Relaxed structures from a DFT study of S substituting for Sc at the metastable form of the coincidence interface of Al3Sc(111) with N-terminated wurtzite AlN(000-1)

They can include metastable forms and reference structures, such as a clean host or a free molecule. Learned potentials proposed many of the starting structures, and made any amorphous part.

A periodic cell (Al133N52SSc26), relaxed in r2SCAN with the first 42 atoms held:
212
Lattice="11.5584 0 0 -5.7792 10.0099 0 0.3894 -1.8111 26.6901" pbc="T T T"
Al 9.42 2.101 21.526
N 1.853 -0.724 21.648
N 4.977 0.054 21.647
N 8.051 0.807 21.589
N -0.331 1.564 21.59
N 5.889 3.166 21.634
N -2.583 3.933 21.593
N 0.543 4.616 21.643
N 3.635 5.432 21.63
N -1.694 6.969 21.648
N 4.478 8.525 21.636
N 2.796 2.352 21.708
N 6.724 6.248 21.71
N 1.389 7.705 21.703
Al 0.049 -0.235 22.244
Al 3.196 0.533 22.243
Al 6.301 1.373 22.24
Al -1.216 5.163 22.246
Al 1.875 5.885 22.248
Al 4.902 6.737 22.244
Al -3.457 7.501 22.243
Al -0.384 8.271 22.239
Al 8.496 -0.977 22.255
Al 0.986 2.839 22.268
Al 4.128 3.683 22.251
Al 7.207 4.435 22.262
Al 2.168 -0.406 24.785
Al 5.074 -0.422 24.788
Al 5.026 4.549 24.825
Al 2.16 4.64 24.823
Al -2.169 7.077 24.792
Al 3.672 7.075 24.819
Al 8.001 -0.41 24.886
Al 10.89 -0.394 24.856
Al 6.504 2.029 24.861
Al 0.692 2.117 24.888
Sc 3.564 2.085 24.885
Al 7.94 4.536 24.891
Al -0.761 4.61 24.861
Sc 6.538 7.043 24.883
Sc 0.753 7.132 24.888
Sc 9.395 2.08 24.975
Al 3.234 2.222 0.536
Al 4.67 4.716 0.522
Al 1.772 4.753 0.543
Al 0.328 7.24 0.523
Al 6.105 7.212 0.54
Al -3.991 9.743 0.534
Al -1.117 9.734 0.534
Al 1.81 9.732 0.538
Al 4.69 9.74 0.519
Sc 6.126 2.193 0.574
Al 9.029 2.219 0.573
Sc 0.365 2.251 0.576
Al 7.545 4.716 0.574
Al -1.11 4.753 0.578
Sc -2.584 7.244 0.577
Sc 3.232 7.235 0.577
Al 0.346 0.565 2.921
Sc 3.23 0.56 2.913
Al 6.121 0.554 2.915
Sc 9.018 0.552 2.915
Al -1.1 3.072 2.936
Al 1.789 3.072 2.915
Al 4.673 3.057 2.917
Al 7.566 3.06 2.932
Al -2.555 5.573 2.94
Sc 0.342 5.578 2.929
Al 3.225 5.571 2.925
Sc 6.106 5.561 2.921
Al -4.001 8.067 2.923
Al -1.113 8.069 2.923
Al 1.789 8.065 2.925
Al 4.675 8.062 2.926
Al 1.784 1.404 5.278
Al 4.681 1.394 5.282
Al 7.562 1.39 5.281
Al 10.448 1.395 5.288
Al 0.346 3.917 5.3
Sc 3.233 3.902 5.274
Al 6.117 3.906 5.29
Sc 9.006 3.902 5.31
Al -1.105 6.403 5.316
Al 1.785 6.403 5.321
Al 4.675 6.398 5.31
Al 7.555 6.405 5.304
Al -2.553 8.895 5.287
Sc 0.337 8.893 5.27
Al 3.226 8.893 5.291
Sc 6.116 8.906 5.288
Al 4.621 -0.271 7.649
Al 7.529 -0.291 7.635
Al 3.268 2.19 7.635
Sc 6.155 2.236 7.627
Sc 0.335 2.266 7.617
Al 1.819 -0.205 7.669
Al 10.459 -0.248 7.664
Al 9.007 2.24 7.666
Al 4.697 4.732 7.661
Al -1.064 4.774 7.734
Al 1.779 4.752 7.737
Al 7.569 4.761 7.692
Sc -2.585 7.243 7.681
Al 0.313 7.205 7.73
Sc 3.236 7.254 7.698
Al 6.127 7.284 7.692
Al 5.957 0.326 9.869
Al 0.403 0.722 9.943
Al 1.976 3.007 9.895
Sc 8.919 0.555 10.014
Al 4.712 2.836 10.038
Al -1.159 3.122 9.981
Al 3.337 5.532 9.974
Al -2.516 5.552 10.02
Al 7.642 3.092 10.078
Sc 6.169 5.644 10.107
Al -1.238 8.011 10.12
Al 1.639 7.985 10.077
Al 4.631 8.146 10.076
Al -4.016 8.376 10.054
S 0.785 4.65 11.597
Sc 3.201 0.572 11.97
Sc 0.038 -0.579 12.318
Sc 6.379 1.561 12.29
Sc 3.552 3.853 12.319
Al -3.374 7.167 12.283
Al 9.382 2.178 12.408
Al 0.842 2.39 12.442
Al 7.347 4.483 12.436
Al -1.477 4.875 12.401
Al 4.761 6.567 12.407
Al -0.028 8.622 12.38
Al 2.767 9.09 12.443
Al 2.063 6.404 12.45
N 3.197 0.531 14.183
N -3.458 7.447 14.218
N 0.942 2.822 14.341
N 4.042 3.647 14.348
N -1.239 5.156 14.299
N 1.849 5.988 14.339
N -0.347 8.255 14.274
N 8.523 -0.956 14.406
N 0.077 -0.257 14.395
N 6.314 1.38 14.386
N 9.412 2.077 14.379
N 7.178 4.41 14.364
N 4.966 6.72 14.35
Al 1.898 -0.746 14.803
Al 4.964 0.059 14.788
Al 2.739 2.297 14.818
Al 0.536 4.652 14.815
Al 6.744 6.213 14.842
Al -1.668 6.966 14.797
Al 8.076 0.833 14.914
Al -0.387 1.541 14.896
Al 5.82 3.161 14.887
Al -2.589 3.874 14.868
Al 3.622 5.451 14.887
Al 1.401 7.767 14.889
Al 4.506 8.496 14.906
N 1.884 -0.746 16.722
N 4.958 0.04 16.72
N 2.751 2.325 16.731
N 0.536 4.656 16.733
N 6.751 6.223 16.745
N -1.695 6.973 16.716
N 8.084 0.825 16.833
N -0.375 1.574 16.817
N 5.847 3.147 16.781
N -2.583 3.89 16.797
N 3.627 5.438 16.781
N 1.396 7.745 16.777
N 4.513 8.498 16.796
Al 8.514 -1 17.309
Al 0.097 -0.245 17.271
Al 3.195 0.545 17.29
Al 6.272 1.337 17.271
Al 0.991 2.864 17.276
Al 4.062 3.63 17.293
Al 7.181 4.431 17.29
Al -1.232 5.188 17.272
Al 1.847 5.948 17.303
Al 4.973 6.71 17.314
Al -3.464 7.481 17.292
Al -0.378 8.264 17.29
Al 9.417 2.101 17.352
N 8.5 -1.016 19.204
N 0.097 -0.248 19.177
N 3.187 0.554 19.199
N 6.266 1.337 19.178
N 1.013 2.864 19.182
N 4.078 3.635 19.198
N 7.177 4.449 19.191
N -1.227 5.201 19.175
N 1.85 5.939 19.204
N 4.968 6.716 19.212
N -3.47 7.481 19.2
N -0.37 8.264 19.199
N 9.418 2.102 19.34
Al 1.867 -0.738 19.747
Al 4.957 0.046 19.746
Al 7.996 0.749 19.682
Al -0.257 1.546 19.68
Al 5.859 3.145 19.737
Al -2.607 4.005 19.687
Al 0.539 4.646 19.748
Al 3.632 5.429 19.739
Al -1.691 6.983 19.747
Al 4.509 8.508 19.742
Al 2.78 2.352 19.774
Al 6.732 6.233 19.778
Al 1.392 7.714 19.771

A periodic cell (Al133N52SSc26), relaxed in r2SCAN with the first 42 atoms held:
212
Lattice="11.5584 0 0 -5.7792 10.0099 0 0.3894 -1.8111 26.6901" pbc="T T T"
Al 9.42 2.101 21.526
N 1.853 -0.724 21.648
N 4.977 0.054 21.647
N 8.051 0.807 21.589
N -0.331 1.564 21.59
N 5.889 3.166 21.634
N -2.583 3.933 21.593
N 0.543 4.616 21.643
N 3.635 5.432 21.63
N -1.694 6.969 21.648
N 4.478 8.525 21.636
N 2.796 2.352 21.708
N 6.724 6.248 21.71
N 1.389 7.705 21.703
Al 0.049 -0.235 22.244
Al 3.196 0.533 22.243
Al 6.301 1.373 22.24
Al -1.216 5.163 22.246
Al 1.875 5.885 22.248
Al 4.902 6.737 22.244
Al -3.457 7.501 22.243
Al -0.384 8.271 22.239
Al 8.496 -0.977 22.255
Al 0.986 2.839 22.268
Al 4.128 3.683 22.251
Al 7.207 4.435 22.262
Al 2.168 -0.406 24.785
Al 5.074 -0.422 24.788
Al 5.026 4.549 24.825
Al 2.16 4.64 24.823
Al -2.169 7.077 24.792
Al 3.672 7.075 24.819
Al 8.001 -0.41 24.886
Al 10.89 -0.394 24.856
Al 6.504 2.029 24.861
Al 0.692 2.117 24.888
Sc 3.564 2.085 24.885
Al 7.94 4.536 24.891
Al -0.761 4.61 24.861
Sc 6.538 7.043 24.883
Sc 0.753 7.132 24.888
Sc 9.395 2.08 24.975
Al 3.223 2.214 0.534
Al 1.763 4.744 0.54
Al 4.661 4.708 0.522
Al 0.316 7.233 0.519
Al 6.092 7.203 0.538
Al -4.002 9.735 0.531
Al -1.126 9.726 0.532
Al 1.799 9.724 0.535
Al 4.678 9.731 0.515
Sc 0.354 2.244 0.577
Sc 6.114 2.185 0.567
Al 9.017 2.209 0.569
Al -1.122 4.744 0.575
Al 7.532 4.707 0.573
Sc -2.594 7.235 0.574
Sc 3.217 7.225 0.574
Al 0.324 0.548 2.912
Sc 3.205 0.543 2.905
Al 6.1 0.536 2.906
Sc 9.001 0.535 2.908
Al 4.651 3.045 2.914
Al 7.542 3.045 2.928
Al -1.122 3.055 2.932
Al 1.769 3.058 2.917
Sc 6.087 5.549 2.922
Al -2.58 5.555 2.935
Sc 0.321 5.563 2.918
Al 3.208 5.555 2.926
Al -4.024 8.049 2.913
Al 4.65 8.04 2.921
Al -1.133 8.053 2.917
Al 1.768 8.052 2.92
Al 4.647 1.372 5.248
Al 1.745 1.373 5.27
Al 7.54 1.366 5.259
Al 10.432 1.37 5.278
Al 0.313 3.899 5.29
Sc 3.201 3.882 5.288
Al 6.081 3.891 5.288
Sc 8.971 3.881 5.31
Al -1.136 6.376 5.301
Al 1.76 6.383 5.305
Al 4.646 6.375 5.323
Al 7.522 6.38 5.305
Al -2.596 8.869 5.274
Sc 0.309 8.875 5.275
Al 3.209 8.869 5.285
Sc 6.085 8.869 5.264
Al 1.757 -0.281 7.641
Al 4.555 -0.292 7.636
Al 7.515 -0.301 7.63
Al 10.435 -0.284 7.642
Al 3.179 2.141 7.589
Sc 6.097 2.182 7.554
Al 8.979 2.203 7.638
Sc 0.301 2.255 7.63
Al -1.161 4.728 7.692
Al 1.762 4.734 7.671
Sc -2.609 7.191 7.665
Al 0.272 7.229 7.676
Sc 3.18 7.234 7.703
Al 4.672 4.694 7.763
Al 7.465 4.734 7.751
Al 6.082 7.196 7.769
Al 5.953 0.347 9.803
Al 0.418 0.628 9.883
Al 4.532 2.588 9.908
Al 7.601 3.078 9.938
Sc 8.922 0.572 10.026
Al 1.899 3.035 9.985
Al -1.292 8.087 10.021
Al 4.69 8.12 10.029
Al -4.106 8.25 10.049
Al -1.139 3.081 10.073
Al -2.643 5.532 10.1
Sc 0.314 5.526 10.07
Al 3.22 5.607 10.069
Al 1.634 8.081 10.143
S 5.861 3.907 11.515
Sc 3.216 0.438 12.01
Sc 0.04 -0.544 12.312
Sc 6.394 1.456 12.272
Al 0.683 2.592 12.319
Sc 3.492 3.824 12.303
Al -1.156 5.045 12.414
Al 1.76 6.297 12.395
Al 4.459 6.817 12.364
Al -3.14 7.432 12.359
Al -0.224 8.471 12.42
Al 9.385 2.166 12.457
Al 7.809 4.502 12.488
Al 2.781 9.023 12.465
N 3.2 0.559 14.191
N 0.973 2.864 14.268
N 4.051 3.658 14.34
N 7.261 4.456 14.339
N 1.858 5.97 14.327
N 4.971 6.717 14.268
N -3.43 7.478 14.283
N -0.343 8.247 14.346
N 8.514 -0.948 14.426
N 0.091 -0.24 14.394
N 6.341 1.392 14.373
N 9.446 2.087 14.411
N -1.204 5.175 14.353
Al 1.904 -0.725 14.817
Al 4.98 0.074 14.786
Al 2.754 2.319 14.825
Al 5.86 3.191 14.838
Al 0.565 4.659 14.849
Al 6.761 6.234 14.82
Al 8.095 0.843 14.922
Al -0.347 1.56 14.878
Al -2.534 3.888 14.907
Al 3.638 5.453 14.87
Al -1.656 6.971 14.866
Al 1.417 7.762 14.895
Al 4.515 8.509 14.882
N 1.895 -0.729 16.734
N 4.971 0.056 16.721
N 2.759 2.339 16.729
N 5.869 3.166 16.747
N 6.75 6.235 16.731
N 8.098 0.834 16.838
N -0.348 1.59 16.806
N -2.564 3.898 16.821
N 0.556 4.655 16.755
N 3.642 5.452 16.767
N -1.686 6.976 16.764
N 1.411 7.741 16.784
N 4.527 8.502 16.778
Al 8.527 -0.996 17.302
Al 0.107 -0.235 17.265
Al 3.207 0.557 17.293
Al 6.286 1.355 17.264
Al 1.007 2.868 17.298
Al 4.083 3.643 17.276
Al 7.191 4.445 17.285
Al -1.214 5.194 17.296
Al 1.865 5.953 17.312
Al 4.982 6.72 17.314
Al -3.463 7.491 17.296
Al -0.362 8.277 17.294
Al 9.436 2.104 17.353
N 8.508 -1.012 19.2
N 0.099 -0.243 19.173
N 3.195 0.561 19.201
N 6.272 1.348 19.172
N 1.023 2.866 19.194
N 4.088 3.641 19.187
N 7.182 4.457 19.188
N -1.216 5.203 19.19
N 1.861 5.942 19.209
N 4.973 6.721 19.21
N -3.47 7.486 19.203
N -0.361 8.273 19.203
N 9.428 2.104 19.34
Al 1.871 -0.732 19.746
Al 4.965 0.054 19.746
Al 8.002 0.753 19.677
Al -0.251 1.548 19.686
Al 5.866 3.152 19.738
Al -2.601 4.008 19.687
Al 3.64 5.432 19.74
Al -1.686 6.99 19.746
Al 4.513 8.513 19.743
Al 2.791 2.357 19.776
Al 0.548 4.65 19.754
Al 6.736 6.238 19.781
Al 1.4 7.719 19.772

A slab (Al133N52SSc26, net moment 6.4 μB), relaxed in r2SCAN with the first 42 atoms held:
212
Lattice="11.5584 0 0 -5.7792 10.0099 0 0 0 37.69" pbc="T T F"
N 8.051 0.807 13.53
N -0.331 1.564 13.531
Al 9.42 2.101 13.467
N 8.975 3.933 13.534
N 4.977 0.054 13.588
N 2.796 2.352 13.649
N 5.889 3.166 13.575
N 0.543 4.616 13.584
N 3.635 5.432 13.571
N -1.694 6.969 13.589
N 1.389 7.705 13.645
N 4.478 8.525 13.577
N -3.926 9.286 13.589
N 6.724 6.248 13.651
Al 3.196 0.533 14.184
Al 6.301 1.373 14.181
Al 0.986 2.839 14.209
Al 4.128 3.683 14.192
Al 7.207 4.435 14.203
Al -1.216 5.163 14.187
Al 1.875 5.885 14.189
Al 4.902 6.737 14.185
Al -3.457 7.501 14.184
Al -0.384 8.271 14.18
Al 2.717 9.033 14.196
Al 5.828 9.775 14.185
Al -2.169 7.077 16.733
Al -3.611 9.604 16.727
Al -0.705 9.588 16.729
Al 6.504 2.029 16.802
Al 0.692 2.117 16.83
Sc 3.564 2.085 16.826
Al 5.026 4.549 16.766
Al 7.94 4.536 16.832
Al -0.761 4.61 16.803
Al 2.16 4.64 16.764
Sc 6.538 7.043 16.824
Sc 0.753 7.132 16.829
Al 3.672 7.075 16.76
Al 2.222 9.6 16.828
Al 5.111 9.616 16.797
Sc 9.395 2.08 16.916
N 3.197 0.56 6.543
N 4.081 3.641 6.536
N 1.849 5.937 6.542
N 4.965 6.726 6.503
N -3.476 7.491 6.544
N -0.372 8.258 6.521
N 6.308 1.322 6.555
N 0.954 2.855 6.593
N 7.194 4.409 6.556
N -1.257 5.18 6.567
N 2.743 9.027 6.561
N 5.851 9.805 6.62
Al 5.026 0.025 6.837
N 9.418 2.099 6.817
Al -1.645 6.962 6.844
Al 4.573 8.498 6.847
Al 8.044 0.843 6.875
Al -0.34 1.572 6.862
Al 2.69 2.372 6.865
Al 5.874 3.063 6.859
Al 9.017 3.919 6.877
Al 0.475 4.614 6.851
Al 3.677 5.483 6.855
Al 6.685 6.227 6.853
Al 1.35 7.754 6.86
Al -3.972 9.305 6.88
N 4.938 0.047 8.812
Al 9.409 2.093 8.836
N 2.8 2.338 8.8
N 5.852 3.176 8.799
N 0.547 4.694 8.818
N 3.613 5.411 8.801
N 6.763 6.225 8.795
N -1.725 6.995 8.816
N 1.421 7.725 8.799
N 4.479 8.503 8.818
N -3.885 9.273 8.817
N 8.06 0.767 8.89
N 8.932 3.927 8.89
N -0.351 1.591 8.97
Al 6.275 1.336 9.184
Al 0.999 2.885 9.186
Al -1.245 5.202 9.196
Al 4.957 6.719 9.204
Al -0.378 8.264 9.207
Al 5.85 9.776 9.172
Al 3.201 0.551 9.297
Al 4.082 3.639 9.289
Al 7.175 4.444 9.291
Al 1.856 5.946 9.293
Al -3.467 7.489 9.297
Al 2.735 8.998 9.297
N 3.184 0.56 11.219
N 6.266 1.353 11.15
N 1.027 2.88 11.163
N 4.085 3.642 11.205
N 7.165 4.452 11.204
N -1.225 5.2 11.16
N 1.861 5.949 11.211
N 4.963 6.714 11.171
N -3.479 7.484 11.22
N -0.361 8.263 11.181
N 2.719 8.991 11.211
N 5.865 9.747 11.152
Al 8.03 0.79 11.545
Al -0.317 1.567 11.457
N 9.405 2.106 11.456
Al 4.971 0.05 11.641
Al 8.966 3.957 11.552
Al 0.534 4.645 11.644
Al -1.687 6.975 11.644
Al 4.513 8.511 11.639
Al 2.766 2.359 11.68
Al 5.865 3.14 11.658
Al 3.638 5.439 11.653
Al 6.725 6.234 11.682
Al 1.392 7.724 11.68
Al -3.935 9.283 11.658
Sc 0.756 0.442 19.225
Al 3.627 0.398 19.17
Sc 6.516 0.377 19.224
Al 9.42 0.396 19.203
Al -0.712 2.945 19.205
Al 2.157 2.945 19.171
Al 5.07 2.905 19.152
Al 7.926 2.907 19.204
Sc -2.196 5.43 19.225
Al 0.716 5.42 19.155
Sc 3.619 5.421 19.226
Al 6.493 5.392 19.171
Al -3.596 7.936 19.172
Al -0.732 7.922 19.171
Al 2.205 7.921 19.175
Al 5.072 7.934 19.151
Sc 6.502 3.747 21.548
Al -0.703 1.248 21.567
Al 5.068 1.238 21.56
Al 7.95 1.239 21.567
Al 2.179 1.25 21.561
Al -2.165 3.76 21.568
Sc 0.73 3.761 21.553
Al 3.617 3.754 21.56
Al -3.604 6.255 21.563
Al -0.72 6.259 21.562
Al 2.18 6.254 21.563
Al 5.065 6.25 21.558
Al -5.038 8.76 21.558
Sc -2.156 8.756 21.555
Al 0.733 8.751 21.563
Sc 3.63 8.751 21.55
Al 0.734 2.081 23.922
Sc 3.621 2.074 23.926
Al 6.512 2.07 23.912
Sc 9.404 2.081 23.929
Al -0.719 4.592 23.929
Al 2.174 4.584 23.917
Al 5.07 4.584 23.907
Al 7.957 4.585 23.922
Al -2.155 7.096 23.939
Sc 0.727 7.09 23.943
Al 3.622 7.085 23.914
Sc 6.519 7.09 23.929
Al -3.595 9.587 23.925
Al -0.719 9.582 23.942
Al 2.168 9.588 23.923
Al 5.067 9.587 23.923
Al 5.086 2.923 26.231
Sc 0.724 0.415 26.278
Al 3.62 0.396 26.328
Sc 6.523 0.405 26.296
Al 9.393 0.426 26.305
Al -0.722 2.919 26.289
Al 2.17 2.905 26.289
Al 7.968 2.908 26.284
Sc -2.144 5.43 26.292
Al 0.735 5.43 26.306
Sc 3.641 5.402 26.261
Al 6.533 5.438 26.286
Al -3.576 7.936 26.327
Al 2.174 7.906 26.284
Al 5.075 7.92 26.282
Al -0.706 7.931 26.387
Al 10.815 1.238 28.649
Al 5.102 1.298 28.568
Al 3.626 3.709 28.65
Al 9.338 3.746 28.619
Sc 6.475 3.755 28.577
Al 2.256 6.183 28.587
Al 5.054 6.232 28.647
Sc 3.588 8.722 28.607
Al 2.082 1.241 28.675
Al 7.961 1.27 28.708
Sc 0.689 3.772 28.658
Al -3.586 6.233 28.713
Al 6.463 8.777 28.685
Al -0.741 6.287 28.76
Al 0.736 8.744 28.824
Sc -2.237 8.794 28.858
S -0.568 9.923 30.532
Al 0.907 6.688 30.819
Sc 3.69 1.88 30.939
Al 9.569 2.34 30.899
Al 2.315 4.434 31.025
Al 4.996 4.604 31.044
Al 8.028 4.581 31.024
Al 3.621 6.971 30.976
Sc 6.519 7.083 31.006
Al 4.961 9.663 30.981
Al 0.725 2.06 31.053
Al -3.978 9.702 31.203

A slab (Al133N52SSc26, net moment 6.4 μB), relaxed in r2SCAN with the first 42 atoms held:
212
Lattice="11.5584 0 0 -5.7792 10.0099 0 0 0 37.69" pbc="T T F"
N 8.051 0.807 13.53
N -0.331 1.564 13.531
Al 9.42 2.101 13.467
N 8.975 3.933 13.534
N 4.977 0.054 13.588
N 2.796 2.352 13.649
N 5.889 3.166 13.575
N 0.543 4.616 13.584
N 3.635 5.432 13.571
N -1.694 6.969 13.589
N 1.389 7.705 13.645
N 4.478 8.525 13.577
N -3.926 9.286 13.589
N 6.724 6.248 13.651
Al 3.196 0.533 14.184
Al 6.301 1.373 14.181
Al 0.986 2.839 14.209
Al 4.128 3.683 14.192
Al 7.207 4.435 14.203
Al -1.216 5.163 14.187
Al 1.875 5.885 14.189
Al 4.902 6.737 14.185
Al -3.457 7.501 14.184
Al -0.384 8.271 14.18
Al 2.717 9.033 14.196
Al 5.828 9.775 14.185
Al -2.169 7.077 16.733
Al -3.611 9.604 16.727
Al -0.705 9.588 16.729
Al 6.504 2.029 16.802
Al 0.692 2.117 16.83
Sc 3.564 2.085 16.826
Al 5.026 4.549 16.766
Al 7.94 4.536 16.832
Al -0.761 4.61 16.803
Al 2.16 4.64 16.764
Sc 6.538 7.043 16.824
Sc 0.753 7.132 16.829
Al 3.672 7.075 16.76
Al 2.222 9.6 16.828
Al 5.111 9.616 16.797
Sc 9.395 2.08 16.916
N 3.197 0.56 6.543
N 4.081 3.641 6.535
N 1.849 5.937 6.542
N 4.965 6.726 6.503
N -3.476 7.491 6.544
N -0.371 8.258 6.521
N 6.308 1.322 6.555
N 0.954 2.855 6.593
N 7.194 4.409 6.556
N -1.257 5.18 6.567
N 2.743 9.027 6.561
N 5.851 9.805 6.619
Al 5.027 0.026 6.837
N 9.418 2.099 6.817
Al -1.644 6.962 6.844
Al 4.573 8.498 6.847
Al 8.044 0.843 6.875
Al -0.34 1.572 6.861
Al 2.689 2.372 6.865
Al 5.874 3.063 6.859
Al 9.017 3.919 6.877
Al 0.475 4.614 6.851
Al 3.677 5.483 6.854
Al 6.685 6.227 6.853
Al 1.35 7.754 6.86
Al -3.972 9.305 6.88
N 4.938 0.047 8.812
Al 9.409 2.093 8.836
N 2.8 2.338 8.799
N 5.852 3.176 8.799
N 0.547 4.694 8.817
N 3.613 5.411 8.801
N 6.763 6.225 8.795
N -1.725 6.995 8.816
N 1.422 7.725 8.798
N 4.479 8.503 8.818
N -3.885 9.273 8.816
N 8.06 0.766 8.89
N 8.932 3.927 8.89
N -0.351 1.591 8.971
Al 6.275 1.336 9.184
Al 0.999 2.885 9.186
Al -1.246 5.202 9.196
Al 4.957 6.719 9.204
Al -0.378 8.264 9.207
Al 5.85 9.776 9.172
Al 3.201 0.551 9.297
Al 4.082 3.639 9.289
Al 7.175 4.444 9.291
Al 1.856 5.946 9.293
Al -3.468 7.489 9.297
Al 2.735 8.998 9.297
N 3.183 0.56 11.219
N 6.266 1.353 11.15
N 1.027 2.88 11.163
N 4.085 3.642 11.205
N 7.165 4.453 11.204
N -1.225 5.2 11.16
N 1.861 5.949 11.211
N 4.963 6.714 11.171
N -3.479 7.484 11.22
N -0.361 8.263 11.181
N 2.719 8.991 11.211
N 5.865 9.747 11.152
Al 8.03 0.79 11.545
Al -0.318 1.567 11.456
N 9.405 2.106 11.456
Al 4.971 0.05 11.641
Al 8.966 3.957 11.552
Al 0.534 4.646 11.644
Al -1.687 6.975 11.644
Al 4.513 8.511 11.639
Al 2.766 2.359 11.68
Al 5.865 3.14 11.658
Al 3.638 5.439 11.653
Al 6.725 6.234 11.682
Al 1.392 7.724 11.68
Al -3.935 9.283 11.658
Sc 0.753 0.44 19.227
Al 3.626 0.396 19.168
Sc 6.515 0.376 19.224
Al 9.418 0.395 19.205
Al -0.713 2.942 19.206
Al 2.157 2.943 19.171
Al 5.069 2.904 19.153
Al 7.924 2.906 19.205
Sc -2.197 5.428 19.225
Al 0.716 5.418 19.154
Sc 3.618 5.42 19.225
Al 6.492 5.392 19.173
Al -3.597 7.935 19.171
Al -0.733 7.921 19.171
Al 2.204 7.919 19.175
Al 5.071 7.934 19.152
Sc 6.498 3.744 21.55
Al -0.708 1.246 21.571
Al 2.179 1.249 21.559
Al 5.066 1.237 21.559
Al 7.949 1.236 21.571
Al -2.168 3.757 21.573
Sc 0.73 3.759 21.551
Al 3.616 3.753 21.558
Al 5.065 6.249 21.56
Al -3.608 6.253 21.56
Al -0.72 6.255 21.558
Al 2.179 6.252 21.561
Al 0.731 8.75 21.566
Sc 3.627 8.749 21.553
Al -5.042 8.759 21.561
Sc -2.159 8.753 21.551
Al 0.732 2.079 23.923
Sc 3.619 2.076 23.92
Al 6.509 2.064 23.92
Sc 9.399 2.07 23.941
Al -0.719 4.584 23.926
Al 2.173 4.583 23.915
Al 5.071 4.582 23.91
Al 7.952 4.576 23.921
Al -2.16 7.085 23.928
Sc 0.728 7.084 23.935
Al 3.62 7.09 23.918
Sc 6.515 7.09 23.932
Al -3.593 9.586 23.924
Al -0.718 9.579 23.941
Al 2.17 9.584 23.937
Al 5.061 9.587 23.934
Sc 0.748 0.419 26.274
Al 3.629 0.406 26.317
Sc 6.529 0.392 26.316
Al 9.402 0.429 26.35
Al -0.703 2.92 26.288
Al 2.179 2.92 26.279
Al 5.064 2.886 26.264
Al 7.946 2.912 26.273
Sc -2.157 5.411 26.279
Al 0.732 5.427 26.296
Sc 3.642 5.409 26.252
Al 6.524 5.437 26.283
Al -3.584 7.927 26.312
Al -0.719 7.911 26.345
Al 2.176 7.909 26.3
Al 5.059 7.945 26.305
Al 3.629 3.74 28.624
Sc 6.454 3.745 28.566
Al 9.328 3.718 28.619
Sc 0.712 3.789 28.65
Al 2.277 6.193 28.572
Al 5.062 6.252 28.644
Al 5.09 1.21 28.666
Al -0.68 1.289 28.651
Al 2.127 1.259 28.69
Al -3.587 6.239 28.698
Al 0.654 8.693 28.713
Sc 3.552 8.768 28.695
Al 6.457 8.814 28.694
Al 7.935 1.314 28.791
Al -0.768 6.263 28.753
Sc -2.238 8.784 28.774
Al 1.003 6.922 30.75
Sc 3.709 2.027 30.941
S 8.694 0.585 30.997
Al 9.875 2.679 31.044
Al 2.338 4.541 31.002
Al 5.047 4.636 31.003
Al 8.022 4.609 30.97
Al 3.727 6.966 31.046
Sc 6.565 7.123 31.006
Al 5.074 9.602 31.046
Al 0.842 2.127 31.167
Al -3.807 9.755 31.159
